Relaxed point defects in Ca2SiO4 (P21/c)

Each is one defect in a periodic cell, named by the atoms that it adds and removes. Nearby atoms may have rearranged, and its site needn't be the most stable one. Unless it was free, the lattice is the bulk crystal's, which may come from another functional.

O in place of one Si atom (Ca32O65Si15, charge -1, atomic moments summing to 0.8 μB), loosely relaxed in r2SCAN:
112
Lattice="-7.3014 0 -9.7487 8.3341 -9.6364 -0.1622 -8.3341 -9.6364 0.1622" pbc="T T T"
O -8.842 -15.775 -9.523
O -8.882 -6.02 -9.55
O -8.271 -12.657 -9.373
O -8.313 -2.961 -9.338
Ca -12.378 -11.846 -9.21
Ca -4.007 -11.697 -9.179
Ca -8.798 -10.454 -9.068
Ca -0.37 -10.359 -9.073
Si -7.444 -16.463 -9.001
Si -7.536 -6.799 -9.05
Ca -4.765 -15.062 -8.773
O -7.794 -8.388 -8.801
Ca -4.762 -5.551 -8.798
O -7.514 -18.064 -8.726
O -11.761 -9.32 -8.614
O -3.574 -7.511 -8.622
O -13.123 -9.788 -8.529
O -5.04 -9.747 -8.489
O -2.855 -13.547 -8.438
O -2.926 -3.955 -8.384
O -2.448 -9.921 -8.176
O -10.897 -10.294 -8.025
O -11.494 -7.013 -8.026
Si -3.732 -8.952 -7.896
O -6.915 -15.601 -7.711
O -6.953 -6.029 -7.722
Ca -8.56 -14.019 -7.641
Ca -8.564 -4.381 -7.633
Ca 2.22 -9.215 -6.991
O -8.163 -10.84 -6.897
O 0.339 -10.769 -6.932
Ca -6.616 -9.17 -6.92
Si -3.043 -13.707 -6.804
Si -3.077 -4.175 -6.755
O -4.414 -14.519 -6.494
O -4.329 -5.194 -6.508
O -3.931 -8.78 -6.274
O -1.787 -14.579 -6.237
O -1.754 -5.005 -6.247
O -3.097 -12.25 -6.099
O -4.109 -18.525 -5.87
Ca -1.967 -10.291 -5.868
O -3.196 -2.804 -5.911
Ca -2.954 -16.65 -5.791
O -7.457 -13.206 -5.765
O -7.423 -3.578 -5.754
Si 0.806 -11.608 -5.604
Ca -10.673 -10.26 -5.641
Ca -6.311 -15.229 -5.453
Si -7.639 -11.598 -5.542
Ca -2.794 -6.91 -5.488
Ca -6.321 -5.587 -5.471
O 1.437 -7.824 -5.382
O -6.897 -7.797 -5.213
O -6.241 -10.868 -5.072
O 2.186 -10.962 -5.032
O -1.153 -8.377 -4.702
O -9.512 -8.353 -4.612
O -0.448 -11.465 -4.55
O -8.851 -11.449 -4.455
Ca -0.998 -13.695 -4.257
Ca -4.537 -12.336 -4.348
Si 0.259 -7.665 -4.274
Ca -1.015 -4.032 -4.256
Ca 3.137 -8.868 -4.064
Si -8.127 -7.654 -4.132
Ca -4.503 -2.73 -4.07
O 0.115 -15.69 -3.987
O 0.103 -6.058 -4.005
O -4.25 -16.383 -3.85
Ca -5.295 -8.946 -3.949
O -4.211 -6.928 -3.75
O -3.343 -10.482 -3.51
O -5.614 -14.171 -3.438
O -5.559 -4.678 -3.445
O -3.272 -0.868 -3.394
O -3.021 -14.025 -3.244
O -2.98 -4.574 -3.185
Si -4.284 -15.027 -2.985
Ca -0.806 -10.056 -2.87
O 0.813 -8.43 -2.928
Si -4.264 -5.543 -2.919
O -7.558 -8.45 -2.805
Ca -9.128 -10.114 -2.731
Ca 1.237 -14.964 -2.096
Ca 1.198 -5.304 -2.099
O -0.331 -13.313 -2.024
Si 4.798 -10.302 -1.951
O -0.401 -3.637 -2.017
Si -3.59 -10.298 -1.891
O -4.926 -9.4 -1.69
O 3.554 -9.274 -1.707
O -4.363 -15.323 -1.36
O 4.556 -11.76 -1.284
O 6.108 -9.529 -1.338
O -2.339 -9.448 -1.255
O -4.414 -5.78 -1.297
O -3.647 -11.749 -1.155
Ca -2.515 -13.772 -0.963
O 0.356 -10.89 -0.989
Ca -2.601 -4.129 -0.878
O -7.897 -10.919 -0.796
Ca 1.499 -8.896 -0.777
Si 0.239 -12.496 -0.721
Ca -6.875 -8.889 -0.672
Ca 5.071 -7.548 -0.678
Si 0.191 -2.87 -0.697
O 1 -6.704 -0.375
O 1.084 -16.309 -0.342
Ca -3.285 -7.555 -0.284
O 1.637 -13.18 -0.229
O 1.551 -3.657 -0.223

O in place of one Si atom (Ca32O65Si15, charge -3, atomic moments summing to 0.8 μB), loosely relaxed in r2SCAN:
112
Lattice="-7.3014 0 -9.7487 8.3341 -9.6364 -0.1622 -8.3341 -9.6364 0.1622" pbc="T T T"
O -8.99 -15.679 -9.511
O -8.231 -12.63 -9.417
O -8.966 -6.134 -9.417
O -8.226 -3.002 -9.343
Ca -3.986 -11.743 -9.176
Ca -12.134 -11.602 -9.073
Ca -8.672 -10.42 -9.06
Ca -0.26 -10.37 -9.085
Si -7.576 -16.37 -9.041
Si -7.534 -6.792 -9.014
Ca -4.728 -5.473 -8.912
Ca -4.79 -15.157 -8.827
O -7.69 -17.949 -8.721
O -7.626 -8.397 -8.738
O -3.635 -7.551 -8.722
O -13.846 -10.309 -8.568
O -5.001 -9.814 -8.464
O -2.871 -13.582 -8.388
O -10.672 -10.06 -8.354
O -12.828 -7.805 -8.436
O -11.133 -13.612 -8.285
O -2.407 -9.934 -8.188
Si -3.695 -8.968 -7.936
O -11.659 -7.165 -7.85
O -7.008 -15.504 -7.763
O -6.933 -5.969 -7.726
Ca -8.587 -13.9 -7.645
Ca -8.591 -4.381 -7.624
Ca 2.314 -9.12 -7.081
O -8.044 -10.853 -6.878
O 0.282 -10.736 -6.886
Ca -6.496 -9.201 -6.872
Si -3.076 -13.774 -6.763
Si -3.044 -4.163 -6.829
O -4.301 -5.169 -6.59
O -4.434 -14.611 -6.478
O -3.876 -8.744 -6.318
O -1.812 -14.649 -6.213
O -1.747 -4.964 -6.221
Ca -10.583 -10.215 -6.077
O -3.212 -2.736 -6.092
O -3.123 -12.328 -6.018
Ca -1.984 -10.314 -5.871
O -4.06 -18.61 -5.794
O -7.449 -3.575 -5.761
Ca -2.962 -16.713 -5.656
O -7.447 -13.201 -5.718
Si 0.779 -11.603 -5.599
Ca -6.38 -15.208 -5.531
Si -7.61 -11.593 -5.49
Ca -2.744 -6.906 -5.462
Ca -6.278 -5.561 -5.515
O 1.511 -7.809 -5.363
O -6.825 -7.784 -5.217
O 2.141 -10.991 -4.961
O -6.221 -10.889 -4.959
O -1.088 -8.395 -4.713
O -9.439 -8.341 -4.662
O -0.49 -11.5 -4.546
O -8.881 -11.44 -4.483
Ca -1.002 -13.722 -4.254
Si 0.312 -7.664 -4.274
Ca -4.506 -12.365 -4.206
Ca -0.998 -4.023 -4.221
Ca -4.451 -2.713 -4.2
Si -8.064 -7.642 -4.148
Ca 3.166 -8.983 -4.026
O 0.104 -6.061 -4.029
O -8.168 -6.042 -3.855
Ca -5.309 -8.93 -3.839
O -4.214 -6.918 -3.787
O -4.051 -16.573 -3.596
O -3.396 -10.412 -3.553
O -5.548 -14.338 -3.523
O -5.51 -4.647 -3.502
O -3.309 -0.952 -3.314
O -2.986 -14.117 -3.19
O -2.954 -4.602 -3.183
Si -4.24 -15.126 -2.926
Ca -0.699 -10.071 -2.878
O 0.871 -8.405 -2.916
Si -4.258 -5.55 -2.917
Ca -9.22 -10.029 -2.816
O -7.517 -8.442 -2.816
Ca 1.293 -14.933 -2.133
O -0.288 -13.295 -2.062
Ca 1.248 -5.304 -2.122
O -0.39 -3.739 -2.008
Si 4.814 -10.377 -1.874
Si -3.542 -10.315 -1.912
O -4.838 -9.382 -1.558
O 3.532 -9.397 -1.622
O -4.45 -15.299 -1.295
O -3.699 -11.816 -1.325
O -2.23 -9.541 -1.322
O 6.099 -9.519 -1.329
O -4.475 -5.798 -1.311
O 4.676 -11.825 -1.165
O -8.026 -10.922 -0.999
O 0.475 -10.898 -1.024
Ca -2.552 -13.753 -0.909
Ca -2.553 -4.251 -0.854
Si 0.288 -12.497 -0.755
Si 0.238 -2.862 -0.755
Ca 1.529 -8.857 -0.712
Ca 5.063 -7.561 -0.735
Ca -6.876 -8.882 -0.554
O 0.872 -16.238 -0.447
O 0.952 -6.65 -0.393
O 1.648 -3.58 -0.337
O 1.668 -13.208 -0.248
Ca -3.473 -8.028 0.068

O in place of one Si atom (Ca32O65Si15, charge -5, atomic moments summing to 0.9 μB), loosely relaxed in r2SCAN:
112
Lattice="-7.3014 0 -9.7487 8.3341 -9.6364 -0.1622 -8.3341 -9.6364 0.1622" pbc="T T T"
O -8.864 -15.395 -9.565
O -8.276 -12.531 -9.601
O -8.96 -6.034 -9.47
O -8.258 -2.957 -9.444
Ca -4.016 -11.667 -9.217
Ca -0.07 -10.356 -9.066
Si -7.586 -16.247 -9.005
O 0.218 -8.122 -8.974
Si -7.603 -6.795 -8.991
Ca -12.472 -11.524 -8.883
Ca -8.924 -10.515 -8.808
Ca -4.798 -5.536 -8.827
Ca -4.766 -15.114 -8.745
O -7.841 -8.374 -8.671
O -3.22 -4.045 -8.721
O -14.264 -10.252 -8.595
O -4.982 -9.64 -8.564
O -3.395 -7.463 -8.465
O -2.869 -13.43 -8.321
O -2.426 -9.979 -8.166
O -10.965 -9.703 -8.217
O -11.83 -7.17 -8.094
Si -3.659 -8.955 -7.892
O -6.977 -15.481 -7.696
O -7.001 -5.967 -7.706
Ca -8.386 -13.585 -7.596
Ca -8.613 -4.281 -7.641
O -10.11 -12.118 -7.418
Si -2.976 -3.823 -7.073
Ca 2.275 -9.346 -6.955
O -7.605 -10.931 -6.938
Ca -6.467 -9.065 -6.93
O 0.16 -10.761 -6.826
Si -3.088 -13.698 -6.705
O -4.217 -5.104 -6.645
O -4.415 -14.597 -6.495
O -1.745 -4.728 -6.358
O -3.954 -8.823 -6.279
O -1.807 -14.58 -6.21
O -3.817 -2.648 -6.235
Ca -2.98 -16.767 -6.017
Ca -10.748 -10.406 -5.962
O 0.86 -13.177 -5.877
O -3.194 -12.311 -5.865
O -4.119 -18.647 -5.794
Ca -2.043 -10.306 -5.828
Ca -2.8 -6.728 -5.836
O -7.282 -13.175 -5.558
Ca -6.195 -5.477 -5.56
Ca -6.288 -15.238 -5.453
Si 0.687 -11.587 -5.524
Si -7.47 -11.557 -5.439
O 1.473 -7.832 -5.387
O -6.777 -7.712 -5.222
O 2.029 -10.902 -4.916
O -1.156 -8.353 -4.784
O -9.406 -8.299 -4.752
O -6.193 -10.827 -4.721
O -8.881 -11.382 -4.62
O -0.576 -11.488 -4.476
Si 0.245 -7.651 -4.338
Ca -0.964 -4.009 -4.316
Ca -1.043 -13.739 -4.192
Si -8.056 -7.588 -4.196
Ca -4.584 -2.682 -4.178
O 0.095 -6.04 -4.102
O 0.167 -15.641 -4.026
Ca -4.531 -12.324 -3.982
Ca 3.185 -8.87 -4.027
O -4.085 -16.434 -3.905
Ca -5.214 -8.835 -3.887
O -4.102 -6.829 -3.944
O -5.531 -4.661 -3.492
O -5.557 -14.323 -3.394
O -3.364 -10.358 -3.414
O -3.292 -0.922 -3.375
O -2.969 -4.463 -3.27
O -3.012 -14.049 -3.053
Si -4.198 -5.505 -3.021
Si -4.212 -15.159 -2.933
Ca -9.227 -9.981 -2.926
O 0.773 -8.344 -2.936
Ca -0.813 -10.02 -2.831
O -7.541 -8.368 -2.836
O -0.078 -13.297 -2.169
Ca 1.314 -15.034 -2.111
Ca 1.193 -5.389 -2.112
O -0.452 -3.828 -2.074
Si 4.822 -10.352 -1.926
Si -3.623 -10.223 -1.786
O 3.559 -9.349 -1.675
O -4.834 -9.151 -1.548
O 3.967 -5.926 -1.507
O 6.133 -9.567 -1.351
O -4.349 -5.809 -1.413
O 4.586 -11.81 -1.256
O -8.018 -10.998 -1.272
O -3.97 -11.684 -1.192
O 0.567 -10.878 -1.139
O -2.269 -9.577 -1.145
Ca -2.561 -4.174 -0.949
Si 0.2 -2.884 -0.881
Si 0.318 -12.463 -0.838
Ca 1.521 -8.879 -0.822
Ca -2.849 -13.669 -0.688
Ca -6.947 -8.97 -0.625
Ca 5.359 -7.572 -0.446
O 1.564 -3.639 -0.414
O 0.983 -16.319 -0.308
O 0.914 -6.737 -0.344
O 1.644 -13.171 -0.165
Ca -3.369 -7.729 -0.046

Ca in place of one O atom (Ca33O63Si16, charge +2), loosely relaxed in r2SCAN:
112
Lattice="-7.3014 0 -9.7487 8.3341 -9.6364 -0.1622 -8.3341 -9.6364 0.1622" pbc="T T T"
O -8.972 -15.675 -9.534
O -8.274 -3.026 -9.41
O -8.181 -12.63 -9.335
Ca -0.498 -10.422 -9.273
Si -7.598 -16.419 -9.065
Ca -3.979 -11.741 -9.058
Ca -12.305 -11.624 -9.065
Ca -8.819 -10.423 -9.064
Si -7.602 -6.799 -9.098
O 0.548 -8.385 -8.98
Ca -4.759 -5.496 -8.897
Ca -4.846 -15.124 -8.779
O -7.686 -8.386 -8.751
O -3.759 -7.566 -8.837
O -2.803 -13.682 -8.486
O -5.06 -9.832 -8.474
O -11.193 -13.548 -8.273
O -2.461 -9.882 -8.25
O -13.445 -9.743 -8.208
O -12.07 -7.433 -8.097
O -10.838 -9.799 -8.038
Si -3.77 -8.948 -7.984
O -7.053 -5.893 -7.852
O -7.014 -15.672 -7.717
Ca -8.575 -13.976 -7.632
Si -12.165 -8.966 -7.567
Ca -8.439 -4.125 -7.532
O 0.155 -10.938 -7.043
Ca 1.597 -9.109 -7.041
Si -3.015 -13.754 -6.855
Ca -6.57 -9.237 -6.888
O -8.196 -10.878 -6.836
Si -3.072 -4.154 -6.82
O -4.308 -5.206 -6.609
O -4.292 -14.701 -6.51
O -3.904 -8.726 -6.362
O -3.242 -12.248 -6.295
O -1.701 -14.488 -6.212
O -1.768 -4.938 -6.202
O -3.275 -2.74 -6.052
Ca -2.046 -10.306 -5.959
O -12.234 -8.903 -5.938
O -7.41 -13.24 -5.743
Si 0.737 -11.587 -5.653
Ca -10.365 -10.397 -5.701
O -7.199 -3.524 -5.653
Ca -2.7 -16.542 -5.649
Ca -2.758 -6.929 -5.578
Ca -6.285 -5.629 -5.571
Ca -6.298 -15.221 -5.548
Si -7.595 -11.639 -5.508
O -6.765 -7.814 -5.189
O 1.601 -7.774 -5.242
O -6.211 -10.889 -5.051
O 2.021 -10.731 -5.139
O -1.047 -8.401 -4.787
O -0.551 -11.545 -4.65
O -9.383 -8.388 -4.627
Ca -4.508 -12.362 -4.411
O -8.802 -11.505 -4.41
Ca -4.76 -2.7 -4.381
Ca -0.923 -13.751 -4.159
Ca 3.317 -8.903 -4.167
Ca -0.951 -4.069 -4.198
Si 0.383 -7.806 -4.139
Si -8.001 -7.681 -4.109
Ca -5.288 -9.006 -3.826
O 0.093 -6.167 -3.805
O -8.119 -6.077 -3.828
O -3.894 -16.495 -3.716
O -5.463 -14.307 -3.626
O -3.893 -7.15 -3.571
O -5.294 -4.814 -3.574
O -3.402 -1.012 -3.472
O -3.427 -10.532 -3.398
O -2.944 -13.98 -3.189
Si -4.147 -15.064 -3.004
Ca -0.713 -10.3 -2.873
Si -4.139 -5.709 -2.857
O -2.675 -4.974 -2.903
O -7.446 -8.494 -2.79
Ca -9.087 -10.105 -2.722
Ca -1.445 -6.961 -2.245
Ca 1.386 -14.917 -2.1
Ca 1.479 -5.132 -2.101
O -0.225 -3.651 -2.063
O -0.222 -13.241 -2.029
Si 4.734 -10.352 -2.023
Si -3.474 -10.191 -1.798
O 3.478 -9.317 -1.845
O 6.038 -9.502 -1.5
O -4.433 -15.257 -1.385
O -4.833 -9.379 -1.402
O -2.211 -9.16 -1.438
O -4.553 -5.875 -1.267
O 4.607 -11.727 -1.175
O 0.417 -10.858 -0.968
Ca -2.512 -13.703 -0.872
O -3.292 -11.505 -0.862
O -7.959 -10.878 -0.812
Ca 5.042 -7.539 -0.805
Si 0.318 -12.47 -0.683
Ca 1.566 -8.876 -0.697
Ca -2.706 -4.125 -0.72
Si 0.258 -2.848 -0.731
O 0.81 -6.663 -0.569
Ca -6.926 -8.88 -0.545
O 0.935 -16.281 -0.392
O 1.708 -13.183 -0.209
Ca -3.554 -7.684 -0.155
O 1.677 -3.514 -0.228
O -1.728 -6.253 0.021

Ca in place of one O atom (Ca33O63Si16, charge +4), loosely relaxed in r2SCAN:
112
Lattice="-7.3014 0 -9.7487 8.3341 -9.6364 -0.1622 -8.3341 -9.6364 0.1622" pbc="T T T"
O -8.965 -15.691 -9.458
O -8.264 -2.99 -9.419
O -8.166 -12.673 -9.285
Ca -0.492 -10.407 -9.263
Ca -12.255 -11.617 -9.18
Si -7.602 -6.826 -9.18
Ca -3.959 -11.771 -9.099
Si -7.576 -16.429 -9.009
Ca -8.786 -10.44 -8.994
O 0.583 -8.401 -8.942
Ca -4.776 -15.143 -8.826
O -3.905 -7.604 -8.813
Ca -4.764 -5.448 -8.844
O -7.643 -8.394 -8.745
O -2.72 -13.632 -8.522
O -5.057 -9.929 -8.405
O -13.382 -9.775 -8.291
O -2.451 -9.835 -8.255
O -2.873 -3.872 -8.34
O -12.002 -7.46 -8.079
O -10.799 -9.858 -8.033
O -6.964 -5.88 -8.005
Si -3.801 -8.986 -7.947
O -6.989 -15.701 -7.647
Ca -8.566 -14.013 -7.581
Si -12.12 -9.009 -7.603
Ca -8.368 -4.132 -7.582
Ca 1.731 -9.198 -7.111
O 0.178 -10.887 -7.02
Si -2.921 -13.738 -6.897
O -8.188 -10.896 -6.795
Ca -6.573 -9.252 -6.847
Si -3.034 -4.202 -6.735
O -4.209 -14.679 -6.59
O -4.339 -5.183 -6.556
O -1.623 -14.519 -6.276
O -3.13 -12.262 -6.263
O -3.93 -8.778 -6.329
O -1.763 -5.116 -6.192
Ca -2.032 -10.305 -5.966
O -12.263 -8.955 -5.98
Ca -2.69 -16.549 -5.764
O -3.078 -2.878 -5.799
O -7.432 -13.262 -5.69
Ca -10.341 -10.409 -5.674
Ca -6.105 -15.119 -5.583
Si 0.762 -11.549 -5.637
O -7.211 -3.496 -5.639
Si -7.578 -11.65 -5.465
Ca -3.061 -6.902 -5.534
Ca -6.334 -5.599 -5.533
O 1.531 -7.769 -5.311
O -6.784 -7.794 -5.184
O 2.06 -10.702 -5.133
O -6.185 -10.907 -5.039
O -1.173 -8.257 -4.771
Si 0.137 -7.402 -4.718
O -0.514 -11.473 -4.621
O -9.41 -8.354 -4.632
Ca -4.455 -12.316 -4.418
O -8.765 -11.465 -4.354
Ca -4.736 -2.688 -4.287
Ca -0.903 -13.764 -4.237
Ca 3.394 -8.885 -4.229
Ca -1.081 -3.968 -4.207
Si -8.026 -7.659 -4.108
O -4.009 -16.418 -3.897
Ca -5.37 -9.042 -3.788
O -8.118 -6.052 -3.823
O 0.116 -6.119 -3.8
O -5.441 -14.218 -3.602
O -4.018 -7.186 -3.488
O -5.322 -4.804 -3.537
O -3.376 -0.934 -3.488
O -3.411 -10.499 -3.408
O -2.892 -13.995 -3.2
Si -4.13 -15.043 -3.044
O -2.7 -5.052 -2.897
O -7.481 -8.465 -2.782
Si -4.195 -5.722 -2.803
Ca -9.156 -10.038 -2.711
Ca -0.966 -10.874 -2.622
Ca -1.451 -6.957 -2.237
Ca 1.342 -14.911 -2.077
Ca 1.511 -5.068 -2.085
O -0.271 -3.678 -2.062
O -0.255 -13.138 -2.021
Si 4.688 -10.317 -2.038
O 3.399 -9.303 -1.906
Si -3.464 -10.142 -1.812
O 5.968 -9.475 -1.454
O -2.19 -9.114 -1.486
O -4.388 -15.295 -1.425
O -4.838 -9.422 -1.36
O 4.545 -11.735 -1.267
O -4.598 -5.844 -1.21
Ca -2.465 -13.761 -0.87
O -3.144 -11.489 -0.943
O -7.982 -10.864 -0.86
O 0.444 -10.871 -0.865
O 0.673 -6.788 -0.795
Si 0.245 -2.829 -0.764
Ca 5.029 -7.541 -0.68
Ca -2.67 -4.103 -0.746
Si 0.339 -12.491 -0.607
Ca -6.951 -8.875 -0.557
Ca 1.596 -8.922 -0.543
O 0.935 -16.274 -0.355
O 1.681 -3.501 -0.282
O 1.721 -13.232 -0.214
Ca -3.562 -7.669 -0.181
O -1.749 -6.27 0.008

Ca in place of one O atom (Ca33O63Si16, charge +3, atomic moments summing to 0.4 μB), loosely relaxed in r2SCAN:
112
Lattice="-7.3014 0 -9.7487 8.3341 -9.6364 -0.1622 -8.3341 -9.6364 0.1622" pbc="T T T"
O -9.052 -6.25 -9.662
O -8.962 -15.67 -9.505
O -8.28 -3.023 -9.42
O -8.173 -12.645 -9.325
Ca -0.507 -10.424 -9.288
Si -7.584 -16.423 -9.056
Ca -12.287 -11.621 -9.108
Si -7.607 -6.813 -9.096
Ca -3.978 -11.759 -9.05
Ca -8.807 -10.432 -9.036
O 0.555 -8.392 -8.989
Ca -4.773 -5.471 -8.857
Ca -4.822 -15.133 -8.8
O -3.871 -7.593 -8.849
O -7.666 -8.393 -8.72
O -2.789 -13.676 -8.508
O -5.063 -9.887 -8.414
O -11.206 -13.544 -8.256
O -2.458 -9.836 -8.261
O -13.419 -9.743 -8.251
O -12.037 -7.433 -8.065
O -10.818 -9.807 -8.049
Si -3.793 -8.957 -7.96
O -6.986 -5.894 -7.897
O -6.992 -15.698 -7.697
Ca -8.555 -13.991 -7.615
Si -12.146 -8.98 -7.581
Ca -8.401 -4.139 -7.554
O 0.173 -10.925 -7.06
Ca 1.641 -9.136 -7.09
Si -2.987 -13.745 -6.877
Ca -6.58 -9.258 -6.85
O -8.194 -10.91 -6.818
Si -3.058 -4.157 -6.801
O -4.306 -5.2 -6.583
O -4.264 -14.692 -6.537
O -3.223 -12.243 -6.314
O -3.911 -8.726 -6.345
O -1.674 -14.484 -6.241
O -1.76 -4.969 -6.198
Ca -2.047 -10.309 -5.982
O -12.238 -8.939 -5.955
O -3.23 -2.759 -6.001
Ca -2.695 -16.544 -5.722
O -7.413 -13.266 -5.707
Si 0.744 -11.576 -5.667
Ca -10.344 -10.405 -5.704
O -7.182 -3.513 -5.656
Ca -6.214 -15.2 -5.561
Ca -2.862 -6.899 -5.554
Si -7.588 -11.659 -5.483
Ca -6.279 -5.628 -5.533
O 1.599 -7.791 -5.254
O -6.783 -7.809 -5.187
O 2.011 -10.706 -5.13
O -6.204 -10.906 -5.038
O -1.093 -8.377 -4.831
O -0.555 -11.533 -4.677
O -9.4 -8.37 -4.631
Ca -4.479 -12.347 -4.413
O -8.793 -11.505 -4.385
Ca -4.765 -2.684 -4.376
Si 0.291 -7.717 -4.336
Ca -0.914 -13.76 -4.19
Ca 3.382 -8.904 -4.207
Ca -0.978 -4.051 -4.192
Si -8.016 -7.673 -4.106
O -3.94 -16.464 -3.816
Ca -5.322 -9.018 -3.813
O 0.109 -6.199 -3.765
O -8.111 -6.067 -3.815
O -5.454 -14.274 -3.618
O -3.998 -7.144 -3.588
O -5.293 -4.771 -3.54
O -3.399 -0.999 -3.467
O -3.392 -10.518 -3.402
O -2.923 -13.988 -3.195
Si -4.135 -15.063 -3.032
O -2.668 -5.038 -2.889
Ca -0.777 -10.513 -2.79
O -7.47 -8.497 -2.791
Si -4.163 -5.714 -2.839
Ca -9.137 -10.078 -2.725
Ca 1.373 -14.887 -2.088
O -0.228 -13.132 -2.058
Ca -1.397 -6.91 -2.15
Ca 1.523 -5.106 -2.077
O -0.232 -3.696 -2.059
Si 4.703 -10.334 -2.021
O 3.426 -9.31 -1.878
Si -3.457 -10.164 -1.805
O 5.996 -9.474 -1.489
O -2.189 -9.127 -1.457
O -4.412 -15.286 -1.412
O -4.826 -9.385 -1.399
O 4.588 -11.712 -1.176
O -4.566 -5.872 -1.246
Ca -2.498 -13.711 -0.876
O -3.236 -11.487 -0.882
O 0.435 -10.834 -0.906
O -7.982 -10.886 -0.845
Si 0.327 -12.455 -0.661
Ca 5.042 -7.534 -0.729
O 0.707 -6.72 -0.668
Ca -2.72 -4.114 -0.718
Si 0.246 -2.853 -0.746
Ca -6.942 -8.885 -0.569
Ca 1.6 -8.885 -0.577
O 0.938 -16.277 -0.392
O 1.708 -13.196 -0.224
Ca -3.563 -7.682 -0.152
O 1.674 -3.514 -0.242

Si in place of one O atom (Ca32O63Si17, charge +2), loosely relaxed in r2SCAN:
112
Lattice="-7.3014 0 -9.7487 8.3341 -9.6364 -0.1622 -8.3341 -9.6364 0.1622" pbc="T T T"
O -8.892 -15.663 -9.599
O -8.876 -5.982 -9.634
O -8.314 -2.871 -9.325
Ca -12.372 -11.728 -9.129
Ca -8.804 -10.457 -9.107
Ca -0.386 -10.258 -9.119
Si -7.551 -6.792 -9.136
Si -7.473 -16.27 -9.042
Ca -4.413 -15.284 -8.981
O -7.771 -12.812 -9.05
Ca -3.921 -11.667 -8.934
O -7.795 -8.388 -8.936
Ca -4.813 -5.519 -8.744
O -11.77 -7.664 -8.611
O -3.477 -7.409 -8.56
O -7.615 -17.784 -8.508
O -2.758 -13.668 -8.495
O -5.012 -9.63 -8.503
O -13.353 -9.797 -8.346
O -2.444 -9.876 -8.152
O -3.032 -3.919 -8.223
O -10.812 -10.14 -8.003
O -6.974 -15.107 -7.87
Si -6.521 -13.292 -7.949
Si -3.703 -8.865 -7.878
Ca -9.176 -14.234 -7.776
Si -12.001 -9.046 -7.795
O -7.002 -6.108 -7.739
Ca -8.51 -4.34 -7.684
Ca 1.911 -9.264 -6.988
Ca -6.614 -8.975 -7.002
Si -3 -13.833 -6.868
O 0.213 -10.787 -6.944
O -8.162 -10.636 -6.887
O -4.233 -14.873 -6.59
Si -3.263 -4.135 -6.588
O -7.308 -13.094 -6.388
O -4.452 -5.212 -6.406
O -1.689 -14.592 -6.258
O -3.196 -12.348 -6.239
O -12.212 -8.772 -6.18
O -3.929 -8.749 -6.248
O -1.911 -4.94 -6.069
Ca -2.024 -10.321 -5.882
O -3.382 -2.739 -5.811
Si -7.561 -11.544 -5.691
Ca -10.455 -10.423 -5.679
O -7.413 -3.556 -5.739
Si 0.751 -11.595 -5.624
Ca -2.677 -16.572 -5.514
Ca -6.234 -15.263 -5.505
Ca -6.457 -5.607 -5.511
O 1.481 -7.76 -5.419
Ca -2.836 -6.939 -5.383
O -6.175 -10.93 -5.117
O 2.109 -10.864 -5.075
O -6.845 -7.83 -5.121
O -1.105 -8.363 -4.742
O -8.721 -11.684 -4.564
O -0.495 -11.486 -4.563
O -9.438 -8.556 -4.573
Ca -4.488 -12.344 -4.394
Ca -0.971 -13.682 -4.278
Si 0.287 -7.629 -4.295
Si -8.108 -7.755 -4.081
Ca -1.133 -4.092 -4.09
O -0.075 -15.797 -4.037
Ca 3.093 -8.895 -4.039
O 0.138 -6.019 -4.024
Ca -4.668 -2.73 -3.97
O -4.23 -16.456 -3.865
Ca -5.254 -9 -3.883
O -5.599 -14.198 -3.571
O 4.987 -10.513 -3.566
O -3.353 -10.594 -3.478
O -5.634 -4.847 -3.492
O -3.011 -14.088 -3.365
O -4.019 -7.027 -3.446
Si -4.291 -15.056 -3.055
O -3.1 -4.483 -3.099
O 0.886 -8.427 -2.992
Ca -0.747 -10.047 -2.911
Si -4.307 -5.546 -2.844
Ca -9.05 -10.247 -2.714
O -7.524 -8.458 -2.72
Ca 1.11 -15.109 -2.201
Ca 1.251 -5.203 -2.083
O -0.391 -13.347 -1.961
O -0.381 -3.531 -2.005
Si -3.514 -10.384 -1.853
Si 4.791 -10.245 -1.949
O 3.564 -9.176 -1.751
O -4.872 -9.538 -1.585
O -4.379 -15.265 -1.429
O 6.132 -9.465 -1.405
O -2.259 -9.474 -1.342
O 4.544 -11.643 -1.169
O -4.505 -5.674 -1.218
Ca -2.474 -13.79 -1.143
O -3.451 -11.773 -0.994
O 0.274 -10.908 -0.994
Si 0.556 -12.522 -0.853
O -7.895 -10.836 -0.764
Ca 1.48 -8.897 -0.793
Ca -2.638 -4.015 -0.821
Ca -3.155 -7.526 -0.707
Ca 5.012 -7.518 -0.737
Si 0.208 -2.79 -0.662
Ca -6.775 -8.861 -0.566
O 1.028 -6.662 -0.41
O 1.072 -16.242 -0.325
O 1.564 -3.585 -0.195
